Relaxed structures: Ra2AuO3

Films of Ra2AuO3 with (001) faces were cut to different thicknesses. Each has the bulk's composition, and bare surfaces. Indices refer to the conventional cell of the ordered crystal (Immm). The in-plane lattice was held at the bulk's, and all atoms relaxed.

Ra2AuO3 (Immm), relaxed in r2SCAN+SOC:
{"group": "Immm", "cell": {"a": 3.896, "b": 4.513, "c": 13.523}, "sites": [["Au", "2a", 0, 0, 0], ["O", "2d", 0, 0.5, 0], ["O", "4i", 0, 0, 0.1532], ["Ra", "4i", 0, 0, 0.3549]]}

The (001) surface of Ra2AuO3 (Immm), 6.7 Å film, relaxed in r2SCAN:
6
Lattice="4.5102 0 0 0 3.8989 0 0 0 17.126" pbc="T T F"
O 2.255 1.949 6.495
Ra 0 0 6.582
O 0 1.949 8.563
Au 2.255 1.949 8.563
Ra 0 0 10.544
O 2.255 1.949 10.631

The (001) surface of Ra2AuO3 (Immm), 6.7 Å film, relaxed in PBEsol:
6
Lattice="4.4743 0 0 0 3.8541 0 0 0 17.126" pbc="T T F"
O 2.237 1.927 6.509
Ra 0 0 6.601
O 0 1.927 8.563
Au 2.237 1.927 8.563
Ra 0 0 10.525
O 2.237 1.927 10.617

The (001) surface of Ra2AuO3 (Immm), 6.7 Å film, relaxed in r2SCAN+SOC:
6
Lattice="4.5123 0 0 0 3.8954 0 0 0 17.126" pbc="T T F"
O 2.256 1.948 6.501
Ra 0 0 6.585
O 0 1.948 8.563
Au 2.256 1.948 8.563
Ra 0 0 10.541
O 2.256 1.948 10.625

The (001) surface of Ra2AuO3 (Immm), 13.4 Å film, relaxed in r2SCAN+SOC:
12
Lattice="4.5123 0 0 0 3.8954 0 0 0 23.8284" pbc="T T F"
O 2.256 1.948 6.488
Ra 0 0 6.554
O 0 1.948 8.485
Au 2.256 1.948 8.539
Ra 0 0 10.494
O 2.256 1.948 10.624
O 0 0 13.204
Ra 2.256 1.948 13.334
Au 0 0 15.289
O 2.256 0 15.344
O 0 0 17.34
Ra 2.256 1.948 17.275

The (001) surface of Ra2AuO3 (Immm), 20.1 Å film, relaxed in r2SCAN:
18
Lattice="4.5102 0 0 0 3.8989 0 0 0 30.5309" pbc="T T F"
O 2.255 1.949 6.434
Ra 0 0 6.507
O 0 1.949 8.445
Au 2.255 1.949 8.491
Ra 0 0 10.458
O 2.255 1.949 10.58
O 0 0 13.184
Ra 2.255 1.949 13.302
Au 0 0 15.265
O 2.255 0 15.265
Ra 2.255 1.949 17.228
O 0 0 17.347
O 2.255 1.949 19.951
Ra 0 0 20.073
Au 2.255 1.949 22.04
O 0 1.949 22.086
Ra 0 0 24.024
O 2.255 1.949 24.096

The (001) surface of Ra2AuO3 (Immm), 20.1 Å film, relaxed in PBEsol:
18
Lattice="4.4743 0 0 0 3.8541 0 0 0 30.5309" pbc="T T F"
O 2.237 1.927 6.525
Ra 0 0 6.599
O 0 1.927 8.518
Au 2.237 1.927 8.567
Ra 0 0 10.514
O 2.237 1.927 10.64
O 0 0 13.198
Ra 2.237 1.927 13.32
Au 0 0 15.265
O 2.237 0 15.265
Ra 2.237 1.927 17.211
O 0 0 17.333
O 2.237 1.927 19.89
Ra 0 0 20.017
O 0 1.927 22.013
Au 2.237 1.927 21.964
Ra 0 0 23.932
O 2.237 1.927 24.006

The (001) surface of Ra2AuO3 (Immm), 20.1 Å film, relaxed in r2SCAN+SOC:
18
Lattice="4.5123 0 0 0 3.8954 0 0 0 30.5309" pbc="T T F"
Ra 0 0 6.524
O 2.256 1.948 6.456
O 0 1.948 8.457
Au 2.256 1.948 8.506
Ra 0 0 10.468
O 2.256 1.948 10.589
O 0 0 13.189
Ra 2.256 1.948 13.306
Au 0 0 15.265
O 2.256 0 15.265
Ra 2.256 1.948 17.224
O 0 0 17.342
O 2.256 1.948 19.942
Ra 0 0 20.063
Au 2.256 1.948 22.024
O 0 1.948 22.074
Ra 0 0 24.007
O 2.256 1.948 24.075
